Relaxed crystal structures

ZnMoN2 (P63mc), relaxed in r2SCAN:
{"group": "P6_3mc", "cell": {"a": 2.915, "c": 11.409}, "sites": [["Zn", "2b", "1/3", "2/3", 0], ["Mo", "2b", "1/3", "2/3", 0.2294], ["N", "2b", "1/3", "2/3", 0.6125], ["N", "2b", "1/3", "2/3", 0.8355]]}

Nb3Zn3N (Fd-3m), relaxed in r2SCAN:
{"group": "Fd-3m", "origin": 2, "cell": {"a": 11.621}, "sites": [["Nb", "48f", 0.4431, 0.125, 0.125], ["Zn", "16c", 0, 0, 0], ["Zn", "32e", 0.2067, 0.2067, 0.2067], ["N", "16d", 0.5, 0.5, 0.5]]}

Cu3ZnN (Pm-3m), relaxed in r2SCAN:
{"group": "Pm-3m", "cell": {"a": 3.891}, "sites": [["Cu", "3c", 0, 0.5, 0.5], ["Zn", "1a", 0, 0, 0], ["N", "1b", 0.5, 0.5, 0.5]]}

V3Zn2N (P4132), relaxed in r2SCAN:
{"group": "P4_132", "cell": {"a": 6.521}, "sites": [["V", "12d", 0.125, 0.2122, 0.4622], ["Zn", "8c", 0.0731, 0.0731, 0.0731], ["N", "4a", 0.375, 0.375, 0.375]]}

Ti3Zn3N (Fd-3m), relaxed in r2SCAN:
{"group": "Fd-3m", "origin": 2, "cell": {"a": 11.4}, "sites": [["Ti", "48f", 0.4445, 0.125, 0.125], ["Zn", "16c", 0, 0, 0], ["Zn", "32e", 0.2089, 0.2089, 0.2089], ["N", "16d", 0.5, 0.5, 0.5]]}

Zr3Zn3N (Fd-3m), relaxed in r2SCAN:
{"group": "Fd-3m", "origin": 2, "cell": {"a": 12.081}, "sites": [["Zr", "48f", 0.4377, 0.125, 0.125], ["Zn", "16c", 0, 0, 0], ["Zn", "32e", 0.2051, 0.2051, 0.2051], ["N", "16d", 0.5, 0.5, 0.5]]}

Hf3ZnN (Cmcm), relaxed in r2SCAN:
{"group": "Cmcm", "cell": {"a": 3.314, "b": 11.222, "c": 8.762}, "sites": [["Hf", "4c", 0, 0.0483, 0.25], ["Hf", "8f", 0, 0.3713, 0.0468], ["Zn", "4c", 0, 0.7463, 0.25], ["N", "4a", 0, 0, 0]]}

Ti3ZnN (Cmcm), relaxed in r2SCAN:
{"group": "Cmcm", "cell": {"a": 3.064, "b": 10.632, "c": 8.292}, "sites": [["Ti", "4c", 0, 0.0386, 0.25], ["Ti", "8f", 0, 0.3746, 0.0417], ["Zn", "4c", 0, 0.7459, 0.25], ["N", "4a", 0, 0, 0]]}
